Relaxed structures from a DFT study of one Pt atom on free-standing monolayer 1H-TaS2 with O in place of one S of the upper face

They can include metastable forms and reference structures, such as a clean host or a free molecule. Learned potentials proposed many of the starting structures, and made any amorphous part.

A slab (OPtS31Ta16), relaxed in rev-vdW-DF2:
49
Lattice="13.3021 0 0 -6.6511 11.52 0 0 0 17" pbc="T T F"
S 9.963 5.705 6.646
S 8.295 2.849 6.696
S 11.612 2.837 6.709
S -1.605 8.614 6.66
S 6.585 0.002 6.811
S 9.958 0.002 6.798
S 4.931 2.895 6.832
S 0.028 5.73 6.755
S 3.306 5.754 6.814
S 6.568 5.778 6.763
S 8.154 8.606 6.784
S 1.653 8.674 6.758
S 5.018 8.693 6.85
S -6.567 11.515 6.766
S 1.698 2.804 6.912
S -3.352 11.509 7.189
Ta -1.736 6.676 8.245
Ta -3.358 9.278 8.174
Ta 8.267 1.03 8.332
Ta 11.661 0.983 8.319
Ta -0.091 3.807 8.314
Ta 6.703 3.831 8.297
Ta 9.947 3.824 8.264
Ta 8.361 6.602 8.266
Ta 1.647 6.773 8.334
Ta -0.028 9.583 8.326
Ta 3.304 3.888 8.416
Ta 4.945 6.772 8.371
Ta 3.3 9.604 8.357
Ta 5.083 1.071 8.476
Ta 6.594 9.734 8.504
Ta 1.45 0.974 8.634
O 13.105 0.037 9.478
S -0.049 5.77 9.829
S 9.966 0.027 9.876
S 8.329 2.896 9.898
S 11.569 2.87 9.886
S 6.633 5.742 9.856
S 9.988 5.708 9.86
S 3.276 5.812 9.942
S -1.684 8.591 9.852
S 1.616 8.668 9.914
S 0.016 11.467 9.947
S 1.522 3.016 9.996
S 5.063 3.053 9.955
S 8.047 8.324 10.03
S 4.924 8.695 9.98
Pt -4.346 10.409 10.204
S 3.455 0.787 10.354

A slab (OPtS31Ta16), relaxed in rev-vdW-DF2:
49
Lattice="13.3021 0 0 -6.6511 11.52 0 0 0 17" pbc="T T F"
S 13.267 0.019 6.244
S 6.613 0.029 6.438
S 11.573 2.89 6.449
S 9.93 5.774 6.439
S 3.288 0.048 6.495
S 9.938 0.051 6.459
S 1.645 2.894 6.462
S 4.945 2.902 6.51
S 8.286 2.896 6.482
S -0.034 5.782 6.473
S 3.299 5.771 6.5
S 6.608 5.782 6.52
S 8.254 8.649 6.486
S -1.682 8.655 6.48
S 1.623 8.662 6.463
S 4.968 8.653 6.461
Ta 1.503 0.932 7.983
Ta 11.701 0.934 7.978
Ta 8.258 0.97 8.041
Ta -0.063 3.825 8.001
Ta 9.942 3.874 8.039
Ta -1.744 6.718 8.03
Ta 1.625 6.758 8.035
Ta -3.353 9.61 7.977
Ta 3.296 9.649 8.004
Ta -0.03 9.672 8.033
Ta 6.605 9.749 7.98
Ta 5.005 0.949 8.054
Ta 3.27 3.844 8.063
Ta 6.645 3.831 8.067
Ta 8.334 6.724 8.053
Ta 4.946 6.776 8.063
O 13.248 0.024 9.014
S 6.629 0.013 9.647
S 9.999 0.042 9.563
S 3.222 0.125 9.567
S 11.611 2.842 9.57
S 1.576 2.851 9.579
S 4.95 2.9 9.615
S 8.309 2.884 9.616
S -0.034 5.746 9.569
S 3.282 5.78 9.614
S 6.613 5.78 9.604
S 9.953 5.768 9.641
S -1.598 8.603 9.605
S 1.654 8.679 9.584
S 4.972 8.736 9.579
S 8.15 8.665 9.574
Pt -3.361 9.622 10.756

A slab (OPtS31Ta16), relaxed in rev-vdW-DF2:
49
Lattice="13.3021 0 0 -6.6511 11.52 0 0 0 17" pbc="T T F"
Pt 1.687 0.975 6.291
S 6.495 11.429 7.212
S 6.664 0.025 7.508
S 9.954 0.041 7.522
S 5.016 2.901 7.5
S 11.591 2.872 7.463
S 1.696 2.989 7.503
S 9.945 5.747 7.495
S -0.012 5.779 7.5
S 3.354 5.761 7.512
S -1.658 8.628 7.497
S 1.66 8.646 7.491
S 5.009 8.604 7.52
S 8.282 8.605 7.461
S -3.216 11.494 7.504
S 8.317 2.899 7.553
S 6.664 5.754 7.556
Ta 11.749 0.955 9.014
Ta -0.055 3.797 9.02
Ta 1.688 6.706 9.047
Ta -3.399 9.57 9.025
Ta -0.006 9.625 9.048
Ta 3.352 9.615 9.043
Ta 6.704 9.692 9.016
Ta 1.573 0.906 9.051
Ta 5.002 1.022 9.082
Ta 8.286 0.984 9.104
Ta 3.38 3.824 9.089
Ta 6.634 3.826 9.129
Ta 10.002 3.864 9.097
Ta -1.721 6.694 9.056
Ta 4.997 6.697 9.106
Ta 8.34 6.733 9.099
O 6.647 11.518 9.997
S 3.271 0.003 10.572
S 10.048 0.015 10.597
S 1.634 2.83 10.573
S 11.657 2.813 10.635
S 0.005 5.748 10.584
S 1.661 8.645 10.596
S -1.674 8.655 10.591
S 5.034 8.7 10.601
S 8.264 8.692 10.643
S 4.974 2.875 10.709
S 8.341 2.887 10.67
S -3.324 5.765 10.675
S 3.304 5.759 10.652
S 6.667 5.779 10.669
S -0.015 11.504 10.652

A slab (OPtS31Ta16), relaxed in rev-vdW-DF2:
49
Lattice="13.3021 0 0 -6.6511 11.52 0 0 0 17" pbc="T T F"
S 6.075 11.382 6.554
S -2.714 11.382 6.732
S 8.279 8.45 6.765
S -1.573 8.507 6.932
S 4.909 8.511 6.909
Pt -4.968 11.514 6.899
S 9.968 5.675 7.032
S 1.649 8.564 6.999
S 0.116 11.516 7.041
S 3.217 11.504 7.041
S -1.647 2.897 7.066
S 4.96 2.92 7.099
S 8.323 2.882 7.095
S 0.025 5.684 7.092
S 3.319 5.671 7.084
S 6.628 5.697 7.064
S 1.676 2.79 7.297
Ta 6.625 9.614 8.217
Ta -3.348 9.533 8.257
Ta 11.545 0.939 8.537
Ta 8.325 6.72 8.549
Ta 5.16 1.02 8.595
Ta -1.696 6.665 8.572
Ta 1.695 6.692 8.628
Ta 4.97 6.71 8.6
Ta 3.316 9.516 8.551
Ta 0.035 9.551 8.562
Ta 8.317 0.996 8.672
Ta -0.054 3.822 8.718
Ta 3.355 3.85 8.746
Ta 6.683 3.816 8.679
Ta 9.993 3.797 8.667
Ta 1.452 1.081 9.122
O 13.186 0.014 9.426
S -5.03 8.794 9.911
S -1.758 8.699 10.013
S 5.115 8.75 10.019
S -3.281 11.508 9.963
S 3.37 11.447 10.144
S 11.628 2.801 10.232
S -0.03 5.81 10.193
S 3.358 5.813 10.239
S 6.673 5.812 10.161
S 9.936 5.788 10.166
S 1.658 8.636 10.156
S 0.022 11.445 10.183
S 5.013 2.86 10.258
S 8.334 2.884 10.254
S 1.66 3.043 10.446

A slab (OPtS31Ta16), relaxed in rev-vdW-DF2:
49
Lattice="13.3021 0 0 -6.6511 11.52 0 0 0 17" pbc="T T F"
S 4.676 8.479 6.619
S -0.04 0.068 6.906
S 9.961 0.054 6.94
S 6.607 0.005 7.023
S 8.309 2.859 7.008
S 3.252 5.679 6.963
S 6.674 5.719 6.95
S -3.267 5.755 7.036
S -0.019 5.762 7.047
S -4.811 8.523 7.011
S 1.536 8.61 6.964
S 4.96 2.843 7.058
S -1.64 2.918 7.054
S -1.722 8.674 7.144
S 1.641 2.814 7.161
S -3.38 11.516 7.199
Ta 6.487 9.413 7.75
Ta 4.966 6.649 8.436
Ta 3.223 9.613 8.414
Ta 8.289 0.939 8.567
Ta 11.569 1.01 8.576
Ta 6.676 3.834 8.576
Ta 3.368 3.879 8.629
Ta 9.919 3.854 8.589
Ta 8.325 6.56 8.598
Ta 1.67 6.716 8.575
Ta 0.025 9.644 8.623
Ta 5.043 0.964 8.658
Ta 0.003 3.901 8.652
Ta -1.637 6.719 8.651
Ta 1.68 0.951 8.825
Ta -3.288 9.609 8.82
O -0.1 0.579 9.709
S 5.072 8.721 9.767
Pt 7.324 10.197 9.951
S 8.306 2.853 10.149
S 3.365 5.822 10.133
S 6.586 5.789 10.11
S 1.73 8.656 10.115
S 3.363 11.475 10.09
S 6.705 0.01 10.207
S 1.692 2.945 10.239
S 5.016 2.91 10.182
S 11.612 2.91 10.159
S 9.995 5.715 10.198
S 0.042 5.798 10.211
S -1.567 8.639 10.246
S 3.438 0.084 10.339
S -4.727 8.364 10.381

A slab (OPtS31Ta16), relaxed in rev-vdW-DF2:
49
Lattice="13.3021 0 0 -6.6511 11.52 0 0 0 17" pbc="T T F"
S -0.001 0.048 6.573
S 6.615 0.047 6.747
S 9.919 0.065 6.705
S 1.7 2.89 6.797
S 8.265 2.938 6.806
S -1.691 2.95 6.799
S -0.01 5.785 6.825
S -1.694 8.62 6.844
S 1.653 8.619 6.791
S 4.971 2.904 6.882
S 3.396 5.791 6.891
S 4.955 8.581 6.885
S -3.373 11.513 6.856
S 6.668 5.843 7.016
S 9.92 5.84 6.952
S 8.253 8.664 7.234
Ta 11.617 0.928 8.255
Ta 1.54 0.952 8.32
Ta 8.276 0.982 8.326
Ta 0.003 9.682 8.317
Ta 3.299 9.715 8.306
Ta 6.384 9.845 8.338
Ta 4.998 0.919 8.387
Ta 0.036 3.842 8.353
Ta 9.926 3.816 8.407
Ta 3.299 3.865 8.428
Ta -1.635 6.711 8.423
Ta 1.693 6.696 8.385
Ta 6.675 3.82 8.454
Ta -3.201 9.638 8.507
Ta 4.982 6.684 8.603
Ta 8.308 6.608 8.713
O -0.045 0.1 9.314
S 6.665 0.01 9.94
S 9.978 0.077 9.878
S -1.628 2.819 9.87
S 1.624 2.82 9.937
S 1.638 8.683 9.866
S 3.211 0.074 9.963
S 4.948 2.84 9.96
S 8.314 2.817 9.979
S 0.022 5.732 9.951
S -1.481 8.635 9.971
S -3.213 5.627 10.064
S 3.261 5.733 10.053
S 4.595 8.685 10.146
S 6.586 5.596 10.198
Pt 6.845 8.309 10.285
S -4.242 8.483 10.428

A slab (OPtS31Ta16), relaxed in rev-vdW-DF2:
49
Lattice="13.3021 0 0 -6.6511 11.52 0 0 0 17" pbc="T T F"
S 3.097 11.353 6.498
S -1.571 3.069 6.589
S -4.848 8.53 6.745
S 1.613 8.526 6.72
S 4.939 8.545 6.693
S 8.294 2.85 6.764
S 0.059 5.717 6.789
S 3.328 5.655 6.811
S 6.646 5.682 6.781
S 10.001 5.71 6.764
S -1.66 8.591 6.803
S -0.108 11.471 6.802
S 4.943 2.815 6.86
S 3.193 0.004 7.047
S 1.665 2.719 7.028
S 6.662 11.476 7.524
Ta 11.21 1.111 7.774
Pt 6.715 9.006 8.24
Ta 3.196 9.506 8.233
Ta 8.231 0.914 8.31
Ta 9.976 3.801 8.311
Ta 8.364 6.635 8.325
Ta 4.975 6.658 8.304
Ta 6.648 3.758 8.376
Ta 0 3.866 8.393
Ta -1.608 6.647 8.35
Ta 1.688 6.669 8.37
Ta -3.223 9.519 8.418
Ta 0.046 9.55 8.353
Ta 5.014 0.95 8.464
Ta 3.377 3.805 8.469
Ta 1.794 1.022 8.909
Ta 5.782 11.084 9.746
S 11.667 2.682 9.772
S 3.368 11.506 9.763
S 8.346 2.836 9.898
S 6.653 5.742 9.886
S 10.004 5.691 9.904
S -4.918 8.569 9.913
S -1.598 8.55 9.944
S 1.715 8.615 9.925
S 4.988 8.761 9.932
S 5.038 2.864 10.016
S 0.029 5.746 9.958
S 3.377 5.789 9.954
S 0.047 11.455 9.95
S 1.655 3.054 10.139
S -3.161 11.381 10.139
O 0.621 0.336 10.502

A slab (OPtS31Ta16), relaxed in rev-vdW-DF2:
49
Lattice="13.3021 0 0 -6.6511 11.52 0 0 0 17" pbc="T T F"
S -0.185 0.557 6.551
S -4.584 8.168 6.726
S 3.453 0.114 6.768
S 1.719 3.003 6.911
S -1.522 8.616 6.931
Pt 7.476 10.053 6.9
S 6.704 0.034 7.039
S -1.717 2.976 7.038
S 10.026 5.655 7.047
S 0.045 5.799 7
S 5.013 2.922 7.067
S 8.3 2.863 7.096
S 3.381 5.801 7.089
S 6.584 5.756 7.1
S 1.726 8.645 7.09
S 3.304 11.48 7.064
S 5.058 8.664 7.3
Ta 1.615 0.969 8.219
Ta -3.297 9.636 8.253
Ta 11.587 1.049 8.531
Ta 4.979 0.94 8.55
Ta 0.051 3.883 8.555
Ta 3.307 3.853 8.605
Ta 8.333 6.529 8.595
Ta -1.609 6.706 8.569
Ta 1.682 6.697 8.632
Ta 0.018 9.629 8.575
Ta 8.346 0.963 8.665
Ta 6.673 3.817 8.68
Ta 9.936 3.809 8.673
Ta 4.977 6.681 8.749
Ta 3.295 9.639 8.72
Ta 6.426 9.714 9.125
O 13.21 0.085 9.425
S -3.497 11.466 9.906
S 1.615 2.701 10.021
S 8.331 8.597 9.963
S -1.784 8.686 10.017
S -1.592 2.868 10.146
S 6.593 0.008 10.161
S 10.028 0.036 10.228
S 4.939 2.824 10.162
S 3.279 5.696 10.243
S -3.266 5.77 10.184
S -0.012 5.754 10.165
S 1.59 8.632 10.202
S 8.304 2.85 10.253
S 6.664 5.739 10.26
S 4.831 8.552 10.449

A slab (OPtS31Ta16), relaxed in rev-vdW-DF2:
49
Lattice="13.3021 0 0 -6.6511 11.52 0 0 0 17" pbc="T T F"
S 4.37 9.075 6.12
S 0.055 0.188 7.162
S 10.023 0.261 7.174
S 1.474 8.553 7.181
S 6.648 0.053 7.317
S -1.723 8.671 7.349
S 3.354 0.029 7.413
S 8.347 2.94 7.417
S -1.632 2.996 7.367
S 1.75 2.987 7.399
S -3.352 5.813 7.394
S -0.002 5.809 7.367
S 8.147 8.57 7.352
S 5.019 2.914 7.47
Ta 5.784 7.981 7.496
S 6.659 5.734 7.617
S 3.526 5.949 7.594
Ta 3.21 9.685 8.361
Ta 11.769 1.047 8.836
Ta 1.66 1.047 8.921
Ta 8.317 0.971 8.885
Ta 1.634 6.728 8.936
Ta -1.68 6.779 8.947
Ta -0.017 9.653 8.86
Pt 7.052 10.044 8.852
Ta 5.077 0.966 8.972
Ta 0.039 3.937 8.955
Ta 3.375 3.879 9.029
Ta 10.011 3.91 8.988
Ta -3.29 9.623 8.98
Ta 6.732 3.764 9.084
Ta 8.451 6.66 9.1
Ta 5.084 6.255 9.623
S 5.008 8.67 9.674
O 0.065 0.289 9.934
S 3.477 11.401 10.229
S 1.814 8.75 10.28
S 3.316 0.033 10.504
S -1.593 2.853 10.485
S 1.685 2.892 10.529
S -0.002 5.837 10.521
S -5.029 8.744 10.51
S -1.614 8.703 10.509
S 0.086 11.489 10.492
S 5.004 2.843 10.595
S 8.453 2.779 10.554
S -3.209 5.788 10.617
S 3.108 5.75 10.766
S 6.928 5.622 10.88

A slab (OPtS31Ta16), relaxed in rev-vdW-DF2:
49
Lattice="13.3021 0 0 -6.6511 11.52 0 0 0 17" pbc="T T F"
S -3.031 11.332 6.622
S 6.605 11.457 6.912
S 5.01 2.919 6.957
S 1.673 3.096 7.024
S 9.994 5.728 7.024
S 6.672 5.766 7.011
S -1.571 8.546 6.966
S 8.272 8.61 6.952
S 0.111 11.499 6.962
S 8.362 2.878 7.057
S 3.297 5.818 7.051
S 1.669 8.628 7.056
S 4.941 8.645 7.066
S 10.042 0.021 7.166
S -1.639 2.841 7.209
S -0.005 5.698 7.154
Ta 1.903 0.91 7.751
Ta 5.076 0.964 8.443
Ta -3.276 9.508 8.421
Ta 8.25 0.986 8.634
Ta 3.469 3.919 8.604
Ta 6.655 3.858 8.577
Ta -1.723 6.725 8.631
Ta 5.018 6.666 8.594
Ta 8.345 6.708 8.574
Ta 6.641 9.52 8.59
Ta -0.011 9.61 8.58
Ta 9.936 3.899 8.662
Ta 1.651 6.744 8.661
Ta 3.267 9.582 8.659
Ta 11.631 0.986 8.835
Ta -0.038 3.874 8.83
O 6.192 11.149 9.716
S 3.212 0.042 9.767
Pt 0.805 1.247 9.953
S 6.58 0.006 10.144
S 5.002 2.812 10.116
S -4.969 8.699 10.097
S -1.709 8.693 10.127
S 9.898 0.001 10.248
S 8.273 2.893 10.19
S 3.35 5.803 10.2
S 6.678 5.763 10.155
S 9.938 5.809 10.22
S 4.968 8.603 10.166
S 1.603 8.665 10.216
S 11.5 2.944 10.345
S -0.053 5.851 10.255
S 1.77 3.246 10.378

A slab (OPtS31Ta16), relaxed in rev-vdW-DF2:
49
Lattice="13.3021 0 0 -6.6511 11.52 0 0 0 17" pbc="T T F"
S -6.536 11.462 6.544
S 4.983 8.538 6.686
S 3.176 11.448 6.664
S 3.312 5.711 6.844
S 6.64 5.714 6.821
S -4.923 8.602 6.807
S 1.595 8.593 6.837
S 3.282 0.031 6.927
S 6.613 0.022 6.864
S 4.968 2.859 6.938
S 8.337 2.887 6.909
S -3.297 5.765 6.931
S -1.659 8.621 6.872
S 1.592 2.865 7.025
S -0.036 5.672 7.003
S 11.594 2.886 7.193
Ta 11.695 0.62 7.999
Ta 6.617 9.491 8.243
Ta 3.393 9.538 8.279
Ta 8.318 0.94 8.402
Ta 1.712 6.712 8.442
Ta 4.976 6.722 8.373
Ta 8.257 6.677 8.409
Ta -3.308 9.604 8.428
Ta -0.016 9.622 8.424
Ta 1.583 0.947 8.522
Ta 4.978 0.936 8.479
Ta 3.323 3.89 8.484
Ta 6.684 3.908 8.464
Ta -1.667 6.771 8.495
Ta 9.854 3.932 8.569
Ta 0.04 3.899 8.744
O 6.719 11.274 9.286
S 3.413 11.5 9.821
S 1.711 8.691 9.922
S 5.016 8.665 9.902
S 8.255 8.683 9.912
S 6.685 0.01 10.006
S 8.288 2.808 10.048
S 5.002 2.875 10.01
S 3.374 5.809 10.02
S 6.611 5.789 10.009
S -1.66 8.692 10.03
S -3.386 11.501 10.033
S -3.393 5.894 10.06
S 0.063 5.92 10.103
Pt -0.725 1.548 10.166
S 1.81 2.873 10.157
S -1.777 3.488 10.456

A slab (OPtS31Ta16), relaxed in rev-vdW-DF2:
49
Lattice="13.3021 0 0 -6.6511 11.52 0 0 0 17" pbc="T T F"
S -6.534 11.448 6.571
S 3.41 0.011 6.914
S 1.699 2.876 6.915
S 3.346 5.751 6.875
S 5.009 8.619 6.926
S 8.34 8.563 6.911
S 5.016 2.89 6.988
S 6.658 5.737 6.996
S -0.031 5.787 6.963
S -1.648 8.633 6.974
S 1.624 8.65 6.964
S 6.741 0.03 7.072
S -1.664 2.947 7.138
S 9.989 5.668 7.068
S 8.378 2.841 7.175
S 3.28 11.491 7.16
Ta 11.89 0.839 8.205
Ta 1.629 0.898 8.39
Ta 6.697 9.666 8.394
Ta 0.121 3.907 8.547
Ta 3.307 3.903 8.498
Ta 1.729 6.68 8.479
Ta 4.919 6.708 8.503
Ta -3.362 9.613 8.473
Ta 5.006 0.986 8.55
Ta 6.623 3.854 8.604
Ta -1.688 6.733 8.556
Ta 8.307 6.698 8.553
Ta 3.316 9.458 8.557
Ta -0.024 9.606 8.558
Ta 8.264 0.999 8.824
Ta 9.923 3.862 8.819
O -6.588 11.486 9.356
S 3.253 0.011 10.026
S 1.693 2.766 10.037
S 5.103 8.681 10.041
S 8.265 8.7 10.034
S 4.915 2.893 10.106
S 0.053 5.848 10.081
S 3.322 5.76 10.113
S 6.606 5.819 10.105
S 1.606 8.54 10.087
S -1.717 8.67 10.088
S -3.372 5.88 10.205
S -0.134 11.498 10.204
Pt 10.677 1.501 10.257
S 8.166 2.969 10.34
S -1.452 3.429 10.411
S 2.933 11.051 10.429

A slab (OPtS31Ta16), relaxed in rev-vdW-DF2:
49
Lattice="13.3021 0 0 -6.6511 11.52 0 0 0 17" pbc="T T F"
S 3.026 11.335 6.623
S 8.285 2.922 6.947
S 5.024 8.606 6.944
S 6.682 11.459 6.913
S -1.679 3.098 7.007
S 3.303 5.73 7.037
S -3.296 5.815 7.042
S 6.626 5.769 7.013
S -1.676 8.63 7.044
S 1.574 8.554 6.966
S -0.111 11.496 6.97
S 4.936 2.882 7.064
S 0 5.694 7.146
S -4.945 8.642 7.058
S 3.253 0.014 7.161
S 1.626 2.84 7.197
Ta 11.387 0.923 7.753
Ta 8.23 0.979 8.439
Ta 3.29 9.513 8.419
Ta 5.038 0.982 8.633
Ta 6.67 3.86 8.578
Ta 9.834 3.924 8.597
Ta 1.697 6.732 8.628
Ta 4.961 6.716 8.574
Ta 8.3 6.661 8.593
Ta 6.667 9.519 8.579
Ta -0.002 9.595 8.582
Ta 3.348 3.881 8.661
Ta -1.643 6.752 8.654
Ta -3.26 9.574 8.655
Ta 1.669 0.988 8.822
Ta 0.026 3.873 8.823
O -6.19 11.143 9.709
S 10.083 0.043 9.77
Pt 12.504 1.245 9.949
S 6.722 0.005 10.133
S 8.302 2.813 10.118
S 1.71 8.697 10.123
S 4.966 8.709 10.095
S 5.025 2.898 10.182
S -3.347 5.797 10.195
S 3.354 5.809 10.204
S 6.62 5.766 10.152
S 8.326 8.598 10.16
S -1.615 8.663 10.222
S -3.258 11.516 10.243
S 1.782 2.941 10.346
S 0.043 5.844 10.254
S -1.777 3.239 10.377

A slab (OPtS31Ta16), relaxed in rev-vdW-DF2:
49
Lattice="13.3021 0 0 -6.6511 11.52 0 0 0 17" pbc="T T F"
S 9.202 0.468 6.107
S 8.312 3.144 7.187
S 6.158 11.41 7.167
S -1.567 3.197 7.265
S -0.2 11.471 7.267
S 4.945 2.928 7.408
S 6.65 5.841 7.432
S -3.274 5.931 7.374
S 0.09 5.882 7.449
S -4.985 8.74 7.442
S -1.644 8.719 7.404
S 3.188 0.068 7.503
S 1.7 2.861 7.485
S 3.354 5.789 7.49
Ta 3.878 10.767 7.456
S 4.974 8.564 7.612
S 1.879 8.862 7.651
Ta 8.233 1.061 8.437
Pt 11.752 1.395 8.75
Ta 10.004 3.964 8.827
Ta 6.671 3.878 8.918
Ta 4.993 1.025 8.952
Ta 0.078 3.924 8.977
Ta 3.36 3.911 9.037
Ta -1.6 6.84 8.993
Ta 8.334 6.761 8.985
Ta -3.264 9.648 9.016
Ta -0.034 9.649 9
Ta 5.037 6.625 9.125
Ta 1.727 6.746 9.075
Ta 6.714 9.545 9.054
Ta 1.686 1.045 9.192
Ta 3.421 9.085 9.683
S 3.398 11.51 9.743
O -6.163 11.261 9.883
S 8.417 2.791 10.276
S 6.839 0.128 10.356
S -1.647 2.993 10.445
S 5.073 2.886 10.535
S -3.265 5.771 10.489
S 3.419 0.068 10.615
S 6.778 5.68 10.586
S 0.016 5.792 10.576
S -4.875 8.65 10.583
S -1.643 8.717 10.595
S 1.696 2.928 10.659
S 3.348 5.745 10.682
S 1.453 8.625 10.824
S 5.337 8.546 10.893

A slab (OPtS31Ta16), relaxed in rev-vdW-DF2:
49
Lattice="13.3021 0 0 -6.6511 11.52 0 0 0 17" pbc="T T F"
S -6.266 11.085 6.565
S -1.867 3.481 6.738
S 1.825 2.951 6.764
Pt -0.837 1.472 6.892
S 0.054 5.898 6.935
S -3.197 11.512 6.907
S 3.388 5.791 7.033
S 9.897 5.858 7.043
S 8.351 8.546 7.046
S -1.612 8.661 7.001
S 6.709 0.039 7.084
S 8.268 2.831 7.102
S 5.036 2.894 7.07
S 6.622 5.767 7.088
S 4.959 8.624 7.065
S 1.695 8.688 7.102
S 10.02 0.05 7.286
Ta 1.647 0.94 8.22
Ta 0.056 3.849 8.271
Ta 6.687 9.528 8.545
Ta -3.272 9.624 8.549
Ta 4.973 0.95 8.598
Ta 3.295 3.838 8.555
Ta 9.82 3.946 8.601
Ta 1.713 6.702 8.578
Ta -1.658 6.758 8.559
Ta -0.009 9.639 8.626
Ta 8.275 0.967 8.742
Ta 6.648 3.9 8.677
Ta 4.973 6.738 8.677
Ta 8.261 6.689 8.674
Ta 3.381 9.558 8.715
Ta 11.627 0.698 9.099
O 6.689 11.417 9.427
S 1.528 2.761 9.927
S 3.148 0.041 10.019
S 11.604 2.905 9.956
S -0.024 5.646 10.023
S -1.677 8.634 10.149
S -4.971 8.704 10.144
S 6.57 0.003 10.234
S 4.916 2.87 10.157
S 3.305 5.708 10.182
S -3.291 5.813 10.182
S 1.613 8.585 10.184
S 5.049 8.653 10.244
S 8.293 2.902 10.256
S 6.618 5.772 10.266
S 3.17 11.43 10.435

A slab (OPtS31Ta16), relaxed in rev-vdW-DF2:
49
Lattice="13.3021 0 0 -6.6511 11.52 0 0 0 17" pbc="T T F"
S 6.259 11.086 6.553
S 1.865 3.475 6.743
S 11.471 2.939 6.773
Pt 0.837 1.466 6.895
S -0.05 5.899 6.929
S 3.189 11.511 6.909
S 9.912 5.793 7.034
S 3.4 5.857 7.042
S 4.933 8.547 7.035
S 1.602 8.661 7.009
S 6.586 0.035 7.085
S 5.028 2.827 7.1
S 8.263 2.888 7.073
S 6.67 5.756 7.081
S -4.94 8.642 7.067
S -1.697 8.683 7.099
S 3.274 0.057 7.29
Ta 11.65 0.916 8.223
Ta -0.062 3.854 8.269
Ta 6.601 9.519 8.53
Ta 8.318 0.941 8.604
Ta 10.003 3.84 8.557
Ta 3.484 3.946 8.597
Ta -1.708 6.687 8.572
Ta 1.661 6.76 8.562
Ta 0.002 9.646 8.632
Ta 3.271 9.628 8.551
Ta 5.024 0.967 8.748
Ta 6.658 3.88 8.681
Ta 5.044 6.698 8.667
Ta 8.281 6.737 8.662
Ta -3.346 9.575 8.716
Ta 1.675 0.716 9.112
O 6.622 11.403 9.42
S -1.529 2.757 9.918
S 10.147 0.046 10.027
S 1.689 2.921 9.96
S 0.022 5.649 10.024
S 4.964 8.707 10.142
S 6.727 -0.001 10.245
S 8.383 2.87 10.162
S 9.988 5.717 10.168
S 3.293 5.815 10.181
S -1.619 8.577 10.187
S 1.671 8.633 10.151
S 8.26 8.666 10.22
S 5.001 2.904 10.262
S 6.677 5.769 10.261
S -3.177 11.44 10.447

A slab (OPtS31Ta16), relaxed in rev-vdW-DF2:
49
Lattice="13.3021 0 0 -6.6511 11.52 0 0 0 17" pbc="T T F"
S 1.471 8.527 6.664
S 3.284 0.016 6.935
S 6.616 0.02 6.886
S 1.65 2.843 6.938
S 4.969 2.874 6.865
S -0.049 5.691 6.898
S 3.325 5.728 6.889
S -1.75 8.635 6.901
S 8.348 2.933 6.971
S 6.71 5.765 6.971
S 9.958 5.753 6.982
S 6.556 11.465 6.961
S 9.947 0.139 7.094
S 11.604 2.779 7.06
S 5.088 8.55 7.106
S 8.207 8.659 7.064
Ta 3.154 9.511 8.006
Ta 1.639 6.693 8.396
Ta -0.038 9.599 8.392
Ta 1.626 0.935 8.515
Ta 4.973 1.03 8.473
Ta 8.136 1.058 8.545
Ta 0.019 3.817 8.507
Ta 3.361 3.797 8.471
Ta 6.588 3.799 8.484
Ta 4.989 6.519 8.549
Ta -1.648 6.726 8.492
Ta -3.342 9.642 8.507
Ta 10.014 3.868 8.573
Ta 8.355 6.732 8.574
Ta 11.784 0.94 8.769
Ta 6.71 9.739 8.776
O 0.121 0.079 9.688
S 1.694 8.662 9.86
S 0.036 5.775 10.025
S 3.237 5.751 10.047
S -1.633 8.668 10.019
S -0.059 11.452 10.044
S 3.325 0.03 10.06
S 1.681 2.87 10.057
S 4.96 2.868 10.088
S 8.255 2.973 10.097
S 6.701 5.661 10.1
S -3.277 5.791 10.121
S -1.573 2.95 10.174
S -4.878 8.685 10.174
Pt 4.227 10.115 10.154
S 9.828 0.589 10.327
S 5.434 8.215 10.336

A slab (OPtS31Ta16), relaxed in rev-vdW-DF2:
49
Lattice="13.3021 0 0 -6.6511 11.52 0 0 0 17" pbc="T T F"
S 3.314 5.687 6.64
S 1.653 2.818 6.706
S 4.969 2.839 6.701
S 1.572 8.597 6.668
S 8.348 2.879 6.84
S -0.063 5.724 6.754
S 9.959 5.742 6.815
S 6.701 5.757 6.766
S 5.112 8.595 6.782
S -1.689 8.665 6.763
S -3.342 11.511 6.798
S 0.035 11.511 6.82
S 6.536 11.499 6.764
S 11.581 2.788 6.906
S 8.249 8.678 6.852
S 3.318 11.495 7.188
Ta 1.725 6.658 8.243
Ta 3.329 9.262 8.184
Ta 1.611 0.963 8.319
Ta 5.006 1.017 8.336
Ta 0.062 3.809 8.311
Ta 3.297 3.809 8.263
Ta 6.573 3.797 8.301
Ta 4.909 6.595 8.263
Ta -1.677 6.756 8.336
Ta -0.011 9.569 8.329
Ta 9.983 3.872 8.414
Ta 8.325 6.761 8.37
Ta -3.338 9.596 8.359
Ta 8.189 1.056 8.49
Ta 6.672 9.728 8.506
Ta 11.812 0.964 8.631
O 0.16 0.028 9.48
S 6.634 5.724 9.85
S 0.017 5.765 9.827
S 3.298 0.016 9.881
S 1.695 2.854 9.888
S 4.934 2.886 9.897
S 3.29 5.689 9.861
S -3.315 5.8 9.942
S 1.65 8.576 9.853
S -1.652 8.657 9.914
S -1.545 3.003 9.994
S 8.216 3.044 9.957
S 5.221 8.305 10.026
S -4.959 8.681 9.981
S -0.052 11.456 9.954
Pt 4.32 10.396 10.21
S 9.825 0.774 10.36
